Relaxed structures: P-31m Ta2N(0001) on Fm-3m Rh2P(111)

4 cells of Ta2N(0001) on 7 of Rh2P(111), with [11-20] along [2-31]; the film is strained by −2.6% and −2.6% in the plane and +3.1% along its normal. The learned potential PET-MAD placed the film on the substrate, for up to three pairs of terminations. DFT then relaxed up to 6 Å on each side of the interface, with the rest of the substrate held and the rest of the film rigid, and the same atoms of each slab alone.

The interface (36 N, 28 P, 56 Rh and 72 Ta atoms), relaxed in r2SCAN+rVV10:
192
Lattice="-1.9438 10.1005 0 -7.7754 -6.7336 0 0 0 40.32" pbc="T T F"
Rh -7.772 -4.493 6.836
Rh -5.828 -1.126 6.836
Rh -1.941 -1.126 6.836
Rh -7.772 2.241 6.836
Rh -3.885 2.241 6.836
Rh -5.828 5.608 6.836
Rh -1.941 5.608 6.836
P -5.83 -3.369 7.559
P -7.773 -0.003 7.559
P -3.886 -0.003 7.559
P -9.717 3.364 7.559
P -5.83 3.364 7.559
P -1.942 3.364 7.559
P -3.886 6.731 7.559
Rh -7.773 -2.246 8.372
Rh -3.886 -2.246 8.372
Rh -5.829 1.121 8.372
Rh -1.942 1.121 8.372
Rh -7.773 4.487 8.372
Rh -3.886 4.487 8.372
Rh -1.942 7.854 8.372
Rh -5.831 -3.367 9.937
Rh -7.775 0 9.937
Rh -3.887 0 9.937
Rh 0.001 0 9.937
Rh -5.831 3.366 9.937
Rh -1.943 3.366 9.937
Rh -3.887 6.733 9.937
P -7.776 -2.243 10.728
P -3.888 -2.243 10.728
P -5.832 1.124 10.728
P -1.944 1.124 10.728
P -7.776 4.491 10.728
P -3.888 4.491 10.728
P -1.944 7.857 10.728
Rh -7.775 -4.489 11.512
Rh -5.832 -1.122 11.512
Rh -1.944 -1.122 11.512
Rh -7.775 2.244 11.512
Rh -3.888 2.244 11.512
Rh -5.832 5.611 11.512
Rh -1.944 5.611 11.512
Rh -7.769 -2.236 13.107
Rh -3.882 -2.25 13.09
Rh -5.843 1.12 13.109
Rh -1.943 1.119 13.101
Rh -7.773 4.49 13.091
Rh -3.892 4.485 13.088
Rh -1.934 7.84 13.107
P -7.767 -4.489 13.873
P -5.843 -1.119 13.906
P -1.937 -1.135 13.876
P -7.768 2.224 13.908
P -3.894 2.243 13.876
P -5.828 5.605 13.886
P -1.928 5.617 13.906
Rh -5.801 -3.363 14.685
Rh -3.9 -0.027 14.681
Rh -9.691 3.356 14.679
Rh -5.846 3.381 14.692
Rh -1.955 3.384 14.675
Rh -3.892 6.705 14.687
Rh -7.772 -0.006 14.781
Rh -7.771 -4.466 16.214
Rh -1.923 -1.142 16.225
Rh -3.907 2.229 16.226
Rh -5.823 -1.164 16.329
Rh -7.744 2.266 16.328
Rh -5.829 5.612 16.326
Rh -1.976 5.621 16.327
P -3.876 -0.002 17.023
P -0.004 0.002 17.017
P -1.946 3.355 17.01
P -5.814 -3.379 17.069
P -5.84 3.387 17.082
P -3.897 6.714 17.077
P -7.769 -0.003 17.304
Rh -1.936 1.119 17.715
Rh -7.785 -2.296 17.824
Rh -5.779 1.133 17.833
Rh -1.972 7.887 17.83
Rh -3.827 -2.2 17.86
Rh -3.871 4.406 17.858
Rh -7.856 4.515 17.861
Ta -6.221 -0.625 19.83
Ta -3.347 0.036 19.765
Ta -0.284 0.427 19.768
Ta -7.999 1.624 19.833
Ta -2.158 2.891 19.762
Ta -1.27 5.706 19.835
Ta -7.08 -3.622 19.89
Ta -4.963 2.386 19.907
Ta -3.458 7.943 19.9
Ta -4.432 -2.807 20.144
Ta -6.984 4.262 20.132
Ta -4.071 5.253 20.141
N -4.856 0.594 21.11
N -0.907 3.905 21.106
N -1.964 8.93 21.106
N -5.815 5.601 21.296
Ta -7.397 -1.708 22.308
Ta -6.477 1.146 22.301
Ta -1.64 7.252 22.307
Ta -4.511 -1.087 22.382
Ta -1.635 -0.575 22.381
Ta -3.532 1.692 22.382
Ta -0.621 2.201 22.369
Ta -8.457 3.336 22.377
Ta -2.538 4.439 22.378
Ta -5.489 -3.951 22.505
Ta -5.49 3.919 22.503
Ta -4.53 6.718 22.512
N -7.761 -0.015 23.593
N -6.815 -5.086 23.696
N -5.817 -2.225 23.675
N -2.905 -1.668 23.702
N -1.925 1.109 23.668
N -6.817 2.773 23.672
N -3.844 3.341 23.697
N -2.871 6.14 23.678
Ta -7.106 -3.377 24.947
Ta -6.154 -0.564 24.93
Ta -8.084 1.65 24.927
Ta -1.265 5.603 24.931
Ta -4.199 -2.801 24.968
Ta -3.217 -0.005 24.954
Ta -0.319 0.546 24.957
Ta -5.178 2.232 24.953
Ta -2.247 2.783 24.957
Ta -7.129 4.461 24.968
Ta -4.178 5.026 24.964
Ta -3.222 7.83 24.957
N -4.841 0.545 26.182
N -0.953 3.912 26.182
N -5.813 5.596 26.182
N -1.925 8.962 26.182
Ta -5.484 -3.945 27.432
Ta -7.436 -1.701 27.431
Ta -4.518 -1.133 27.431
Ta -1.597 -0.578 27.432
Ta -6.456 1.105 27.432
Ta -3.549 1.666 27.431
Ta -0.63 2.233 27.431
Ta -8.408 3.349 27.431
Ta -5.49 3.917 27.431
Ta -2.569 4.472 27.432
Ta -4.521 6.716 27.431
Ta -1.602 7.284 27.431
N -6.786 -5.064 28.721
N -5.815 -2.26 28.721
N -2.898 -1.698 28.721
N -7.758 -0.014 28.721
N -1.927 1.107 28.721
N -6.787 2.79 28.721
N -3.87 3.353 28.721
N -2.9 6.157 28.721
Ta -7.107 -3.382 30.003
Ta -4.191 -2.821 29.998
Ta -6.136 -0.577 29.999
Ta -3.219 -0.015 30.003
Ta -0.303 0.545 29.998
Ta -8.079 1.669 30.003
Ta -5.163 2.229 29.998
Ta -2.249 2.79 29.999
Ta -7.108 4.473 29.999
Ta -4.191 5.035 30.003
Ta -1.275 5.596 29.998
Ta -3.22 7.84 29.999
N -4.845 0.545 31.205
N -0.957 3.911 31.205
N -5.817 5.595 31.205
N -1.929 8.962 31.205
Ta -5.518 -3.933 32.493
Ta -7.423 -1.685 32.498
Ta -4.516 -1.163 32.5
Ta -1.63 -0.567 32.493
Ta -6.489 1.117 32.493
Ta -3.535 1.682 32.498
Ta -0.629 2.204 32.5
Ta -8.394 3.366 32.498
Ta -5.488 3.888 32.5
Ta -2.602 4.484 32.493
Ta -4.507 6.732 32.498
Ta -1.601 7.255 32.5
N -6.785 -5.066 33.498
N -5.82 -2.26 33.498
N -2.897 -1.699 33.498
N -7.757 -0.015 33.498
N -1.932 1.107 33.498
N -6.792 2.79 33.498
N -3.869 3.352 33.498
N -2.904 6.157 33.498

The strained slab of P-31m Ta2N(0001) alone (36 N and 72 Ta atoms), relaxed in r2SCAN+rVV10:
108
Lattice="-1.9438 10.1005 0 -7.7754 -6.7336 0 0 0 26.88" pbc="T T F"
Ta -7.066 -3.394 6.737
Ta -3.173 -0.038 6.729
Ta -8.027 1.663 6.741
Ta -4.138 5.021 6.734
Ta -4.227 -2.733 6.755
Ta -6.209 -0.637 6.754
Ta -0.344 0.655 6.772
Ta -5.19 2.315 6.756
Ta -2.332 2.749 6.76
Ta -7.186 4.415 6.756
Ta -1.304 5.705 6.769
Ta -3.301 7.795 6.765
N -4.849 0.548 7.9
N -0.965 3.923 7.905
N -5.822 5.597 7.9
N -1.935 8.972 7.902
Ta -5.486 -3.945 9.172
Ta -7.452 -1.705 9.178
Ta -4.525 -1.119 9.171
Ta -1.597 -0.575 9.179
Ta -6.458 1.105 9.17
Ta -3.561 1.658 9.171
Ta -0.639 2.253 9.179
Ta -8.425 3.344 9.178
Ta -5.498 3.929 9.17
Ta -2.57 4.476 9.176
Ta -4.537 6.709 9.171
Ta -1.611 7.303 9.18
N -6.791 -5.06 10.441
N -5.818 -2.257 10.437
N -2.905 -1.697 10.439
N -7.763 -0.01 10.441
N -1.933 1.112 10.442
N -6.79 2.793 10.437
N -3.876 3.354 10.437
N -2.906 6.162 10.441
Ta -7.106 -3.381 11.718
Ta -4.199 -2.813 11.717
Ta -6.144 -0.578 11.717
Ta -3.219 -0.015 11.717
Ta -0.311 0.555 11.717
Ta -8.079 1.669 11.718
Ta -5.17 2.237 11.715
Ta -2.258 2.789 11.718
Ta -7.117 4.472 11.717
Ta -4.191 5.034 11.717
Ta -1.283 5.605 11.717
Ta -3.231 7.839 11.718
N -4.846 0.549 12.95
N -0.958 3.916 12.95
N -5.818 5.599 12.95
N -1.93 8.966 12.95
Ta -5.489 -3.942 14.199
Ta -7.441 -1.697 14.198
Ta -4.523 -1.13 14.199
Ta -1.601 -0.575 14.199
Ta -6.461 1.109 14.199
Ta -3.553 1.67 14.198
Ta -0.635 2.237 14.199
Ta -8.413 3.353 14.198
Ta -5.494 3.92 14.199
Ta -2.573 4.475 14.199
Ta -4.525 6.72 14.198
Ta -1.607 7.287 14.199
N -6.791 -5.061 15.488
N -5.82 -2.256 15.488
N -2.903 -1.694 15.488
N -7.763 -0.01 15.488
N -1.932 1.111 15.488
N -6.792 2.794 15.488
N -3.875 3.356 15.488
N -2.904 6.161 15.488
Ta -7.111 -3.378 16.77
Ta -4.196 -2.818 16.766
Ta -6.141 -0.573 16.767
Ta -3.224 -0.011 16.77
Ta -0.308 0.549 16.766
Ta -8.083 1.672 16.77
Ta -5.167 2.232 16.766
Ta -2.253 2.794 16.767
Ta -7.113 4.477 16.767
Ta -4.196 5.039 16.77
Ta -1.28 5.599 16.766
Ta -3.225 7.844 16.767
N -4.849 0.548 17.972
N -0.962 3.915 17.972
N -5.821 5.598 17.972
N -1.934 8.965 17.972
Ta -5.522 -3.93 19.26
Ta -7.427 -1.681 19.265
Ta -4.521 -1.159 19.267
Ta -1.635 -0.563 19.26
Ta -6.494 1.12 19.26
Ta -3.54 1.686 19.265
Ta -0.633 2.208 19.267
Ta -8.399 3.369 19.265
Ta -5.493 3.891 19.267
Ta -2.607 4.487 19.26
Ta -4.511 6.736 19.265
Ta -1.605 7.258 19.267
N -6.789 -5.062 20.265
N -5.825 -2.257 20.265
N -2.902 -1.695 20.265
N -7.761 -0.012 20.265
N -1.937 1.11 20.265
N -6.796 2.794 20.265
N -3.874 3.355 20.265
N -2.909 6.161 20.265

The interface (36 N, 28 P, 56 Rh and 72 Ta atoms), relaxed in r2SCAN+rVV10:
192
Lattice="-1.9438 10.1005 0 -7.7754 -6.7336 0 0 0 40.32" pbc="T T F"
Rh -7.772 -4.493 6.645
Rh -5.828 -1.126 6.645
Rh -1.941 -1.126 6.645
Rh -7.772 2.241 6.645
Rh -3.885 2.241 6.645
Rh -5.828 5.608 6.645
Rh -1.941 5.608 6.645
P -5.83 -3.369 7.368
P -7.773 -0.003 7.368
P -3.886 -0.003 7.368
P -9.717 3.364 7.368
P -5.83 3.364 7.368
P -1.942 3.364 7.368
P -3.886 6.731 7.368
Rh -7.773 -2.246 8.181
Rh -3.886 -2.246 8.181
Rh -5.829 1.121 8.181
Rh -1.942 1.121 8.181
Rh -7.773 4.487 8.181
Rh -3.886 4.487 8.181
Rh -1.942 7.854 8.181
Rh -5.831 -3.367 9.746
Rh -7.775 0 9.746
Rh -3.887 0 9.746
Rh 0.001 0 9.746
Rh -5.831 3.366 9.746
Rh -1.943 3.366 9.746
Rh -3.887 6.733 9.746
P -7.776 -2.243 10.537
P -3.888 -2.243 10.537
P -5.832 1.124 10.537
P -1.944 1.124 10.537
P -7.776 4.491 10.537
P -3.888 4.491 10.537
P -1.944 7.857 10.537
Rh -7.775 -4.489 11.321
Rh -5.832 -1.122 11.321
Rh -1.944 -1.122 11.321
Rh -7.775 2.244 11.321
Rh -3.888 2.244 11.321
Rh -5.832 5.611 11.321
Rh -1.944 5.611 11.321
Rh -7.776 -2.246 12.924
Rh -3.883 -2.249 12.865
Rh -5.841 1.118 12.909
Rh -1.943 1.141 12.928
Rh -7.741 4.466 12.908
Rh -3.879 4.489 12.928
Rh -1.928 7.894 12.908
P -7.741 -4.469 13.713
P -5.849 -1.148 13.685
P -1.931 -1.078 13.687
P -3.883 2.218 13.722
P -7.756 2.254 13.709
P -5.789 5.591 13.693
P -1.963 5.639 13.712
Rh -3.885 6.826 14.448
Rh -7.745 -6.677 14.52
Rh -5.756 -3.398 14.455
Rh -3.922 -0.063 14.459
Rh -7.802 0.003 14.501
Rh -1.934 3.389 14.534
Rh -5.785 3.327 14.551
Rh -7.671 -4.334 16.133
Rh -5.962 -1.248 16.111
Rh -1.939 -0.954 16.134
Rh -3.796 2.083 16.113
Rh -7.763 2.262 16.112
Rh -5.644 5.584 16.089
Rh -2.085 5.701 16.126
P -5.586 -3.43 16.774
P -4.032 -0.161 16.752
P -7.88 0.041 16.824
P -3.884 6.976 16.779
P -7.66 -6.578 16.86
P -5.799 3.253 16.926
P -1.941 3.36 16.864
Rh -5.816 0.997 17.683
Rh -3.873 4.169 17.739
Rh -7.626 4.575 17.726
Rh -3.88 -2.239 17.817
Rh -8.124 -2.028 17.825
Rh -1.969 8.054 17.832
Rh -1.63 1.293 17.875
N -6.91 -2.873 19.14
N -2.958 0.498 19.147
N -8.095 1.958 19.177
N -4.079 5.534 19.157
Ta -8.253 -4.042 19.994
Ta -4.293 -0.622 20.04
Ta -3.432 2.236 19.994
Ta -2.356 4.985 19.981
Ta -5.309 -3.479 20.06
Ta -6.327 1.551 20.081
Ta -8.319 3.746 20.07
Ta -5.382 4.365 20.108
Ta -4.372 7.19 20.129
Ta -7.212 -1.242 20.25
Ta -1.459 -0.086 20.304
Ta -9.224 0.884 20.382
N -2.096 3.303 21.307
N -5.927 -0.068 21.42
N -7.024 4.919 21.352
N -3.095 8.293 21.49
Ta -8.571 -2.313 22.545
Ta -3.734 3.863 22.542
Ta -6.672 -4.58 22.567
Ta -5.641 -1.784 22.605
Ta -4.653 1.058 22.58
Ta -1.788 1.616 22.562
Ta -6.667 3.271 22.611
Ta -5.696 6.051 22.593
Ta -2.756 -1.224 22.669
Ta -7.572 0.483 22.655
Ta -9.561 2.705 22.687
Ta -2.774 6.611 22.681
N -7.95 -5.68 23.894
N -6.97 -2.895 23.866
N -4.058 -2.359 23.902
N -8.897 -0.666 23.899
N -3.068 0.49 23.89
N -7.929 2.157 23.918
N -5.01 2.724 23.875
N -4.076 5.493 23.897
Ta -8.267 -4.017 25.168
Ta -5.345 -3.463 25.168
Ta -7.287 -1.21 25.167
Ta -4.379 -0.651 25.168
Ta -1.458 -0.096 25.168
Ta -9.239 1.033 25.168
Ta -6.317 1.588 25.168
Ta -3.399 2.157 25.167
Ta -8.258 3.841 25.167
Ta -5.351 4.4 25.168
Ta -2.429 4.954 25.168
Ta -4.371 7.208 25.167
N -5.995 -0.09 26.416
N -2.107 3.277 26.416
N -6.967 4.96 26.416
N -3.079 8.327 26.416
Ta -6.638 -4.581 27.666
Ta -8.59 -2.338 27.666
Ta -5.673 -1.77 27.665
Ta -2.751 -1.214 27.666
Ta -7.61 0.469 27.666
Ta -4.703 1.029 27.666
Ta -1.785 1.597 27.665
Ta -9.562 2.712 27.666
Ta -6.645 3.28 27.665
Ta -3.723 3.836 27.666
Ta -5.675 6.079 27.666
Ta -2.757 6.647 27.665
N -7.94 -5.7 28.948
N -4.052 -2.333 28.948
N -8.912 -0.65 28.948
N -5.024 2.717 28.948
N -6.969 -2.897 28.951
N -3.081 0.47 28.951
N -7.941 2.154 28.951
N -4.053 5.52 28.951
Ta -8.264 -4.021 30.238
Ta -5.344 -3.458 30.232
Ta -7.288 -1.213 30.234
Ta -4.376 -0.654 30.238
Ta -1.457 -0.092 30.232
Ta -9.236 1.029 30.238
Ta -6.316 1.592 30.232
Ta -3.4 2.154 30.234
Ta -8.26 3.837 30.234
Ta -5.348 4.396 30.238
Ta -2.428 4.959 30.232
Ta -4.372 7.204 30.234
N -5.998 -0.087 31.445
N -2.11 3.28 31.445
N -6.97 4.963 31.445
N -3.082 8.33 31.445
Ta -6.67 -4.571 32.719
Ta -8.581 -2.315 32.723
Ta -5.666 -1.788 32.725
Ta -2.782 -1.204 32.719
Ta -7.642 0.479 32.719
Ta -4.694 1.052 32.723
Ta -1.778 1.579 32.725
Ta -9.553 2.735 32.723
Ta -6.638 3.262 32.725
Ta -3.754 3.846 32.719
Ta -5.666 6.102 32.723
Ta -2.75 6.629 32.725
N -7.942 -5.696 33.717
N -4.054 -2.329 33.717
N -8.914 -0.645 33.717
N -5.026 2.721 33.717

The strained slab of P-31m Ta2N(0001) alone (36 N and 72 Ta atoms), relaxed in r2SCAN+rVV10:
108
Lattice="-1.9438 10.1005 0 -7.7754 -6.7336 0 0 0 28" pbc="T T F"
N -6.834 -2.789 6.715
N -2.948 0.58 6.715
N -7.808 2.262 6.715
N -3.919 5.629 6.714
Ta -5.217 -3.314 7.747
Ta -1.331 0.053 7.746
Ta -6.19 1.736 7.746
Ta -2.302 5.103 7.746
Ta -8.071 -3.936 7.765
Ta -7.164 -1.147 7.76
Ta -4.183 -0.569 7.765
Ta -9.043 1.113 7.766
Ta -3.278 2.222 7.761
Ta -8.137 3.904 7.761
Ta -5.155 4.481 7.765
Ta -4.249 7.271 7.76
N -5.843 0.011 8.995
N -1.955 3.379 8.995
N -6.815 5.062 8.995
N -2.927 8.429 8.995
Ta -6.492 -4.472 10.193
Ta -8.43 -2.233 10.192
Ta -5.525 -1.679 10.195
Ta -2.604 -1.105 10.193
Ta -7.464 0.578 10.193
Ta -4.543 1.133 10.192
Ta -1.637 1.688 10.195
Ta -9.402 2.817 10.192
Ta -6.497 3.371 10.195
Ta -3.576 3.945 10.194
Ta -5.514 6.183 10.192
Ta -2.609 6.739 10.195
N -7.788 -5.6 11.476
N -6.817 -2.794 11.472
N -3.901 -2.234 11.476
N -8.76 -0.55 11.476
N -2.93 0.573 11.472
N -7.789 2.256 11.472
N -4.873 2.817 11.476
N -3.902 5.623 11.472
Ta -8.116 -3.915 12.753
Ta -5.194 -3.361 12.753
Ta -7.136 -1.108 12.752
Ta -4.228 -0.548 12.753
Ta -1.307 0.006 12.753
Ta -9.088 1.135 12.753
Ta -6.166 1.69 12.753
Ta -3.248 2.259 12.752
Ta -8.107 3.943 12.752
Ta -5.2 4.502 12.753
Ta -2.279 5.056 12.753
Ta -4.22 7.31 12.752
N -5.844 0.012 14.001
N -1.956 3.379 14.001
N -6.816 5.062 14.001
N -2.928 8.429 14.001
Ta -5.522 -1.668 15.249
Ta -1.634 1.699 15.249
Ta -6.494 3.382 15.249
Ta -2.606 6.749 15.249
Ta -6.487 -4.479 15.251
Ta -8.439 -2.236 15.25
Ta -2.6 -1.112 15.251
Ta -7.459 0.571 15.251
Ta -4.552 1.131 15.25
Ta -9.411 2.814 15.25
Ta -3.572 3.938 15.251
Ta -5.524 6.181 15.25
N -7.789 -5.598 16.532
N -6.818 -2.795 16.536
N -3.901 -2.232 16.532
N -8.761 -0.548 16.532
N -2.93 0.572 16.536
N -7.79 2.256 16.536
N -4.873 2.819 16.532
N -3.902 5.622 16.536
Ta -8.113 -3.919 17.822
Ta -5.193 -3.356 17.817
Ta -7.137 -1.111 17.819
Ta -4.225 -0.552 17.822
Ta -1.306 0.01 17.817
Ta -9.085 1.131 17.822
Ta -6.165 1.694 17.817
Ta -3.249 2.256 17.819
Ta -8.109 3.939 17.819
Ta -5.197 4.498 17.822
Ta -2.277 5.061 17.817
Ta -4.221 7.306 17.819
N -5.847 0.015 19.029
N -1.959 3.382 19.029
N -6.819 5.065 19.029
N -2.931 8.432 19.029
Ta -6.519 -4.469 20.303
Ta -8.43 -2.213 20.307
Ta -5.515 -1.686 20.309
Ta -2.631 -1.102 20.303
Ta -7.49 0.581 20.303
Ta -4.543 1.154 20.307
Ta -1.627 1.681 20.309
Ta -9.402 2.837 20.307
Ta -6.487 3.364 20.309
Ta -3.603 3.948 20.303
Ta -5.515 6.204 20.307
Ta -2.599 6.731 20.309
N -7.791 -5.594 21.301
N -3.903 -2.227 21.301
N -8.763 -0.544 21.301
N -4.875 2.823 21.301
